Relaxed structures: amorphous La78Hf11Mg11 oxide

A learned potential made each cell by melting and quenching, and DFT then relaxed it at 0 K.

A cell of the glass, with its volume free (Hf4La32Mg5O61), relaxed in r2SCAN+rVV10:
102
Lattice="11.9648 0 0 0 11.9648 0 0 0 11.9648" pbc="T T T"
La 4.927 2.456 0.115
O 5.6 0.199 0.207
O 9.893 10.164 0.224
O 2.668 1.859 0.355
O 8.696 1.14 0.554
O 3.462 5.105 0.723
La 11.401 8.573 0.695
O 6.975 9.332 0.906
Hf 8.498 3.127 1.059
O 5.924 6.53 1.056
La 10.879 0.161 1.36
O 9.114 5.032 1.55
O 6.664 3.414 1.594
O 0.589 6.088 1.585
La 8.123 7.212 1.637
La 1.479 3.553 1.756
O 2.334 8.08 1.89
O 3.509 10.442 1.867
La 7.14 11.418 1.942
La 4.826 8.49 2.186
O 11.945 10.16 2.204
La 4.934 4.938 2.524
La 3.223 0.646 2.565
O 3.987 2.889 2.619
O 0.679 1.387 2.68
Mg 1.8 9.762 2.765
O 9.268 2.652 2.88
Hf 1.748 6.712 3.248
O 9.388 11.446 3.226
O 9.424 8.115 3.311
O 5.5 0.629 3.448
O 3.792 6.758 3.724
O 6.277 9.685 3.744
O 1.755 4.765 3.839
O 6.844 6.376 3.766
La 8.252 4.517 3.915
O 0.943 8.166 4.337
La 10.842 9.636 4.309
O 1.824 10.989 4.279
Mg 1.118 0.827 4.526
Mg 4.791 2.257 4.499
La 9.718 1.255 4.694
O 6.217 3.645 4.846
O 2.858 1.726 4.857
La 7.667 8.251 5.073
La 5.853 11.425 5.425
O 11.893 1.986 5.713
O 8.883 3.418 5.802
La 1.749 3.566 5.856
La 5.04 5.897 5.865
O 10.704 11.432 6.002
O 7.878 0.767 6.091
La 2.143 9.529 6.157
O 9.67 8.705 6.263
O 5.278 1.622 6.546
Hf 7.043 2.645 6.661
O 4.176 10.495 6.728
O 6.617 7.103 6.821
O 7.03 9.88 6.78
O 3.31 4.841 6.951
O 0.195 5.191 7.046
O 3.642 7.687 7.025
Mg 11.921 0.608 7.092
La 10.507 3.602 7.517
La 8.961 10.795 7.462
O 1.376 11.346 7.481
O 6.119 4.272 7.585
O 0.756 8.498 7.868
La 10.668 7.427 7.987
La 3.523 0.354 8.122
La 5.395 8.762 8.112
La 1.94 6.44 8.172
O 2.256 2.462 8.359
O 8.229 2.732 8.354
O 11.044 1.551 8.543
La 4.216 3.729 8.838
O 9.788 5.413 8.889
O 10.029 9.388 9.11
La 7.576 4.915 9.321
La 0.331 10.393 9.534
O 4.891 10.6 9.548
O 7.874 11.476 9.677
O 4.977 1.667 9.756
O 3.538 5.974 9.87
O 6.571 7.198 10.016
O 2.206 11.746 10.07
Mg 6.046 0.053 10.215
La 9.287 1.332 10.174
O 0.348 6.467 10.152
La 1.119 1.851 10.446
O 5.71 4.448 10.716
La 8.287 9.319 10.837
O 11.388 0.355 11.019
O 8.883 3.578 11.058
Hf 5.156 6.396 11.155
O 1.267 9.216 11.236
La 10.67 5.265 11.351
La 3.503 10.42 11.434
O 4.139 8.125 11.638
La 2.075 6.826 11.746
O 9.533 7.392 11.718
O 0.065 3.449 11.836

A cell of the glass, with its volume free (Hf5La32Mg4O62), relaxed in r2SCAN+rVV10:
103
Lattice="11.8474 0 0 0 11.8474 0 0 0 11.8474" pbc="T T T"
O 8.527 2.19 0.074
La 10.828 1.668 0.216
O 6.609 4.398 0.355
O 5.824 7.565 0.356
La 4.082 11.334 0.418
O 0.254 9.013 0.543
O 9.444 5.206 0.856
O 0.849 3.061 0.971
La 7.458 0.343 1.091
O 0.666 5.863 1.06
La 4.917 5.755 1.414
O 10.018 11.523 1.435
O 2.874 9.566 1.455
O 4.295 3.346 1.728
Hf 2.539 2.381 1.796
La 8.121 7.124 1.752
La 0.623 10.874 2.019
La 8.021 3.608 2.199
La 1.488 7.614 2.244
O 10.177 7.875 2.204
O 10.146 2.519 2.294
O 2.426 0.494 2.393
O 5.521 11.369 2.364
La 11.466 4.427 2.634
O 3.588 6.782 3.149
O 7.652 1.453 3.236
O 6.404 5.534 3.405
O 2.086 3.327 3.533
O 9.228 4.968 3.748
La 3.858 10.373 3.87
Mg 6.115 0.581 3.967
O 1.448 9.337 4.049
La 9.826 1.011 4.145
O 7.798 7.659 4.119
O 0.45 6.314 4.205
O 0.052 11.643 4.321
La 4.445 3.897 4.368
Mg 5.319 6.985 4.384
La 10.173 8.417 4.445
O 4.685 1.705 4.5
O 11.231 2.915 4.723
Hf 7.936 5.727 5.085
O 4.78 8.688 5.089
La 1.362 1.848 5.23
La 2.416 7.145 5.37
O 8.959 10.284 5.392
O 5.564 11.365 5.551
O 6.64 4.11 5.667
O 4.262 5.828 5.729
O 2.746 11.648 5.677
Hf 1.014 10.478 5.828
O 9.684 6.746 5.915
La 11.256 4.888 5.959
La 6.923 9.365 6.114
O 8.942 1.463 6.344
O 3.336 2.848 6.393
Hf 4.446 1.077 6.481
O 11.469 9.099 6.451
O 6.876 6.828 6.553
O 9.006 4.459 6.76
O 2.237 9.058 6.779
Hf 7.697 2.878 6.903
O 1.464 5.803 7.131
O 0.171 0.005 7.181
O 0.571 3.042 7.202
O 6.025 1.852 7.485
Mg 2.225 3.981 7.575
La 9.949 10.448 7.614
La 5.307 5.744 7.813
La 10.591 1.969 8.186
La 8.921 6.654 8.157
O 8.404 8.841 8.206
La 3.992 9.944 8.176
O 3.641 0.425 8.288
La 0.808 7.877 8.341
O 6.297 10.443 8.262
O 8.275 2.693 8.835
O 4.6 7.611 8.93
O 7.101 5.683 9.262
La 7.077 0.459 9.377
O 2.876 3.449 9.361
O 9.594 0.09 9.46
La 1.897 1.224 9.606
O 11.143 9.179 9.612
O 2.205 9.398 9.59
O 10.344 5.624 9.731
O 11.794 2.564 10.078
La 6.705 8.64 10.231
O 1.304 6.841 10.327
O 4.66 9.888 10.635
La 8.444 4.303 10.669
Mg 0.812 9.901 10.747
La 1.36 4.596 10.858
La 3.426 7.843 10.976
La 4.775 3.161 11.078
O 7.571 10.685 11.154
O 5.828 1.088 11.307
La 9.794 10.206 11.261
O 3.554 5.346 11.433
O 8.744 8.064 11.434
O 0.662 11.719 11.404
La 10.893 7.008 11.589
O 3.058 1.7 11.658

A cell of the glass, with its volume free (Hf4La32Mg5O61), relaxed in r2SCAN+rVV10:
102
Lattice="11.6928 0 0 0 11.6928 0 0 0 11.6928" pbc="T T T"
O 0.151 7.588 0.005
O 7.084 9.229 0.101
O 1.891 0.872 0.179
La 4.283 1.832 0.245
La 0.306 9.756 0.206
O 9.689 10.032 0.771
O 6.498 0.976 0.942
O 8.603 6.995 0.935
Hf 9.11 4.926 0.972
O 4.542 4.198 1.241
La 1.011 6.022 1.391
O 4.026 10.396 1.549
La 9.104 0.653 1.643
Hf 8.321 8.867 1.746
O 9.205 3.045 1.766
La 5.334 6.377 1.752
O 3.017 7.075 1.987
O 1.298 3.556 2.077
O 7.381 5.072 2.317
La 2.026 0.409 2.465
La 6.563 2.988 2.497
O 10.464 5.538 2.539
O 4.155 1.518 2.606
Mg 3.088 8.941 2.561
O 1.272 9.73 2.608
O 7.8 10.54 2.764
O 11.337 1.013 2.936
La 5.646 11.312 3.049
O 6.683 7.942 3.065
La 10.984 3.403 3.42
O 9.475 8.448 3.394
O 7.74 1.293 3.604
La 3.036 4.369 3.568
La 8.554 6.281 3.934
O 4.754 5.969 4.059
La 11.683 8.113 4.099
O 4.207 9.316 4.182
O 1.32 5.759 4.385
O 5.571 3.075 4.644
Hf 5.523 7.869 4.817
O 2.691 0.712 4.898
O 9 4.014 4.866
La 8.643 10.262 5.049
O 10.906 9.989 5.208
La 11.689 0.482 5.282
O 5.694 0.272 5.529
O 6.988 6.489 5.649
Hf 4.335 1.746 5.717
La 7.779 2.107 5.739
O 0.05 2.779 5.779
O 10.07 7.026 5.939
O 1.445 8.561 5.887
O 6.634 9.181 5.915
O 3.262 3.671 5.961
O 9.496 0.553 6.105
La 2.989 10.205 6.119
La 5.379 4.932 6.271
O 4.356 7.247 6.391
La 10.321 4.647 6.715
La 2.013 6.475 6.698
O 5.762 2.736 7.317
O 1.052 11.28 7.261
La 8.181 7.563 7.427
O 3.692 0.925 7.491
O 8.935 9.841 7.536
La 1.655 2.843 7.565
La 11.266 9.383 7.574
O 9.039 2.857 7.727
La 5.972 10.721 7.756
O 0.66 4.86 7.926
Mg 4.916 7.574 8.272
O 3.749 9.455 8.251
O 9.101 5.587 8.467
O 6.101 5.824 8.536
O 0.792 7.706 8.495
La 9.957 0.963 8.655
O 3.298 6.591 8.835
Mg 4.744 1.904 8.886
O 7.38 0.202 9.01
O 6.45 8.749 8.96
La 7.459 3.911 9.072
O 0.314 1.862 9.254
Mg 2.427 8.273 9.319
La 2.143 11.683 9.458
O 9.418 7.992 9.62
O 3.063 2.771 9.73
O 11.169 10.611 9.729
La 11.138 6.31 9.808
O 4.575 0.136 10.124
La 8.741 10.108 10.151
O 5.879 2.669 10.316
La 3.94 5.069 10.366
La 7.334 7.044 10.583
Mg 7.07 1.13 10.743
O 2.354 9.653 10.669
O 9.054 0.951 10.932
O 1.799 5.065 11.126
O 7.769 4.814 11.168
O 5.028 7.146 11.187
La 4.751 9.668 11.165
La 0.798 2.988 11.286
O 10.765 4.673 11.517

A cell of the glass, with its volume free (Hf5La32Mg4O62), relaxed in r2SCAN+rVV10:
103
Lattice="11.8954 0 0 0 11.8954 0 0 0 11.8954" pbc="T T T"
La 3.361 7.489 0.144
O 11.473 11.713 0.074
O 5.293 5.273 0.526
O 2.011 9.288 0.522
O 2.567 5.248 0.612
O 8.3 5.153 0.935
O 5.77 8.079 0.91
O 8.657 11.549 0.928
O 2.53 0.168 1.088
La 0.82 1.682 1.143
La 6.585 3.421 1.158
O 4.352 2.618 1.284
O 10.471 9.187 1.289
La 9.307 7.202 1.552
Hf 10.538 11.094 1.786
O 5.791 11.12 1.97
O 11.181 5.613 2.112
Mg 1.91 10.421 2.056
Mg 5.888 6.357 2.246
O 10.627 1.407 2.326
La 9.842 3.621 2.266
La 3.414 4.584 2.58
La 3.939 0.847 2.918
O 4.032 6.957 2.946
La 7.614 0.174 3.017
O 7.85 2.583 2.999
O 0.311 11.006 2.976
O 1.914 2.542 3.133
O 5.69 4.511 3.217
O 7.257 7.332 3.284
La 5.217 9.128 3.274
O 3.254 10.522 3.474
O 9.644 11.061 3.701
O 0.816 7.762 3.814
O 9.989 7.48 3.97
Hf 11.651 6.038 4.076
O 1.658 5.2 4.257
O 10.73 4.123 4.447
O 5.913 0.937 4.451
O 7.107 9.791 4.457
La 10.923 1.017 4.65
La 11.392 9.41 4.786
La 6.396 3.151 4.942
Hf 8.29 8.083 4.86
La 2.693 7.273 5.055
O 2.908 1.209 5.447
La 1.645 3.174 5.357
O 4.23 8.921 5.621
La 2.702 10.777 5.736
O 0.213 11.45 5.888
O 9.024 1.055 5.998
O 4.143 3.846 6.213
O 11.519 6.236 6.153
O 9.223 9.438 6.202
La 7.471 11.23 6.208
O 8.292 6.865 6.385
O 1.283 8.941 6.47
O 7.569 3.986 6.748
O 11.567 2.577 6.761
La 10.032 4.568 6.794
Mg 7.086 5.76 7.329
O 5.373 6.518 7.337
O 2.702 6.517 7.378
O 6.19 1.003 7.555
Mg 9.996 1.544 7.575
La 3.702 1.613 7.669
Hf 4.022 5.066 7.785
O 4.05 11.072 7.8
O 6.683 9.898 8.047
La 4.42 8.598 8.055
La 0.205 10.801 8.168
La 0.633 7.055 8.261
La 8.685 8.371 8.476
O 2.624 3.683 8.583
O 1.751 0.751 8.786
La 7.049 2.768 8.832
O 9.425 2.967 8.761
O 10.888 8.787 8.942
O 10.646 0.496 9.035
O 11.418 5.001 9.02
O 8.045 5.948 9.027
Hf 5.781 11.507 9.074
La 0.444 2.685 9.164
O 5.294 4.329 9.24
O 1.647 9.748 9.579
O 4.608 1.236 9.874
O 4.404 7.226 9.968
O 7.443 0.035 10.094
O 4.915 10.265 10.434
La 9.411 4.762 10.518
O 1.313 7.025 10.652
O 7.83 8.393 10.686
La 2.815 11.334 10.691
La 6.38 6.513 10.755
La 9.43 1.035 10.966
La 3.779 3.448 10.999
O 7.751 2.934 11.052
O 1.591 2.907 11.199
La 11.852 8.866 11.233
O 10.495 6.749 11.497
O 10.746 3.174 11.837
La 0.438 5.253 11.775
La 6.803 10.075 11.893

A cell of the glass, with its volume free (Hf4La32Mg5O61), relaxed in r2SCAN+rVV10:
102
Lattice="11.682 0 0 0 11.682 0 0 0 11.682" pbc="T T T"
Hf 11.011 6.197 0.127
La 7.96 8.957 0.124
O 0.912 2.544 0.398
Mg 2.086 4.14 0.549
O 4.217 1.024 0.705
O 10.229 4.403 0.7
La 11.656 0.121 0.929
La 2.612 7.264 0.97
O 6.777 2.13 1.1
O 9.522 7.287 1.221
O 4.8 6.809 1.416
O 0.917 9.495 1.43
O 9.834 10.112 1.384
O 6.26 10.727 1.46
O 0.422 6.841 1.796
O 9.721 1.354 1.92
O 3.562 9.285 1.908
O 7.237 5.003 2.1
Hf 5.603 0.818 2.326
Hf 10.966 8.578 2.254
O 2.462 4.707 2.368
La 11.279 3.018 2.561
La 5.651 8.636 2.771
La 8.036 2.964 2.957
La 4.915 5.099 2.96
O 1.1 0.885 3.078
O 5.151 2.751 3.18
O 7.945 8.903 3.505
O 4.148 0.133 3.582
La 2.858 2.381 3.633
La 8.575 6.474 3.583
La 2.135 10.227 3.563
La 9.148 11.035 3.565
O 7.19 0.776 3.651
O 10.089 4.621 3.706
O 11.347 10.018 3.81
O 10.714 7.462 3.946
La 0.922 5.862 3.985
O 6.121 6.6 4.307
O 1.958 7.974 4.453
O 0.811 3.513 4.6
O 9.985 1.739 4.94
O 4.954 9.111 4.865
O 7.795 3.651 5.091
O 3.559 5.22 5.292
Mg 4.567 10.918 5.296
La 0.346 1.07 5.85
O 2.649 2.121 5.902
La 11.465 8.541 5.933
O 8.876 10.64 5.933
La 7.732 1.256 5.998
O 8.584 6.644 5.988
La 7.181 8.754 5.967
O 2.745 10.978 6.006
La 10.081 4.147 6.075
La 3.664 7.514 6.138
La 6.38 5.006 6.26
O 0.252 5.825 6.45
O 5.885 11.521 6.567
La 2.002 4.182 6.87
O 6.053 2.79 7.255
O 1.726 8.19 7.342
O 0.115 10.906 7.25
La 4.214 1.432 7.368
O 6.13 6.872 7.477
O 11.62 2.894 7.55
O 8.318 4.335 7.886
O 10.577 8.258 8.048
O 4.477 9.083 7.971
O 7.808 9.133 8.118
O 8.303 1.115 8.233
La 2.335 10.216 8.189
La 9.718 10.608 8.321
La 8.76 6.82 8.419
O 3.279 5.842 8.565
O 3.022 2.91 8.71
Hf 7.284 2.842 8.92
La 6.28 10.821 8.902
La 0.857 6.816 8.99
O 3.88 0.022 9.268
La 5.083 7.438 9.454
Mg 4.045 4.336 9.606
O 10.385 5.609 9.881
O 6.289 1.37 10.044
O 6.037 4.135 10.041
La 10.882 3.15 10.05
O 8.359 10.569 10.353
O 8.631 3.044 10.467
O 7.485 7.005 10.491
La 2.561 1.592 10.605
O 2.73 8.45 10.596
O 10.593 0.944 10.655
O 5.785 9.316 10.684
O 11.468 7.972 10.827
O 1.563 11.145 10.866
O 1.222 5.543 11.198
Mg 1.05 9.325 11.16
Mg 5.396 2.516 11.439
O 3.706 3.579 11.372
La 8.389 0.887 11.497
La 7.828 5.016 11.569
La 4.102 10.45 11.664

A cell of the glass, with its volume free (Hf5La32Mg4O62), relaxed in r2SCAN+rVV10:
103
Lattice="12.001 0 0 0 12.001 0 0 0 12.001" pbc="T T T"
O 10.805 7.729 0.018
O 7.715 10.572 0.216
O 6.209 4.7 0.272
Hf 3.629 0.08 0.427
O 4.83 1.889 0.391
O 2.291 10.583 0.816
O 8.696 1.945 0.865
O 3.518 4.379 1.075
Hf 9.992 0.364 1.494
La 5.141 6.472 1.549
O 10.569 10.377 1.644
O 5.166 11.318 1.593
O 2.977 7.43 1.745
La 7.793 3.924 1.851
O 11.325 5.639 1.865
O 11.762 0.945 2.098
Mg 4.28 2.799 2.146
La 1.78 5.417 2.157
O 3.142 1.005 2.332
La 10.204 7.878 2.398
La 6.949 10.157 2.517
La 0.862 10.714 2.675
O 8.459 5.992 2.873
O 8.664 11.943 3.044
O 5.99 2.934 3.238
O 5.762 8.194 3.201
Mg 4.278 11.644 3.298
La 1.435 1.885 3.633
O 8.656 8.908 3.63
O 11.832 8.882 3.695
O 3.239 3.669 3.811
O 0.587 3.913 3.765
O 8.843 3.156 3.923
La 10.451 4.646 4.028
O 2.937 10.429 4.084
La 3.696 8.132 4.323
O 1.881 6.51 4.368
O 5.88 11.546 4.375
La 7.547 1.36 4.586
Mg 5.013 3.974 4.579
La 7.504 7.077 4.643
O 5.389 5.866 4.837
La 9.988 10.671 4.846
O 0.416 11.975 4.786
O 10.041 6.519 5.318
La 2.042 4.631 5.684
La 0.117 7.624 5.659
O 9.734 0.763 6.063
O 1.99 2.124 6.144
O 8.066 10.283 6.159
La 2.139 11.281 6.24
O 4.74 8.541 6.381
O 11.607 4.191 6.47
O 10.76 9.304 6.526
O 4.688 3.574 6.554
La 5.777 10.86 6.681
La 11.648 1.757 6.838
O 1.851 9.017 6.771
O 6.954 1.064 6.861
O 7.689 6.522 7.093
O 3.858 0.426 7.314
La 5.337 5.995 7.316
O 2.882 6.335 7.327
Hf 3.478 2.385 7.59
La 9.973 5.392 7.678
La 8.611 8.706 7.785
O 11.616 6.974 8.054
Hf 3.431 8.379 8.058
O 0.729 11.723 8.072
La 8.796 0.092 8.167
La 6.711 2.886 8.302
La 0.114 9.366 8.519
O 7.067 10.43 8.648
O 3.948 10.177 8.677
O 2.408 3.594 8.773
O 10.755 1.653 8.926
O 8.514 4.196 9.043
O 5.046 7.576 9.019
O 9.977 10.263 9.038
O 4.726 1.985 9.207
La 1.303 5.671 9.22
Mg 3.965 0.048 9.389
O 5.628 4.702 9.371
O 2.042 7.991 9.583
O 7.796 1.544 9.873
O 11.213 4.813 10.034
O 8.239 8.087 10.029
La 0.365 0.306 10.336
La 5.966 9.334 10.383
La 9.643 2.848 10.62
La 7.292 5.954 10.588
O 2.591 0.784 10.787
O 0.231 10.012 10.767
La 4.199 3.604 10.949
O 4.947 11.431 10.974
La 9.73 9.757 11.266
O 10.296 0.258 11.497
O 1.109 6.04 11.661
La 6.805 0.671 11.828
La 1.676 8.465 11.811
O 9.192 4.917 11.942
Hf 11.052 5.797 11.858
O 6.027 7.571 11.933
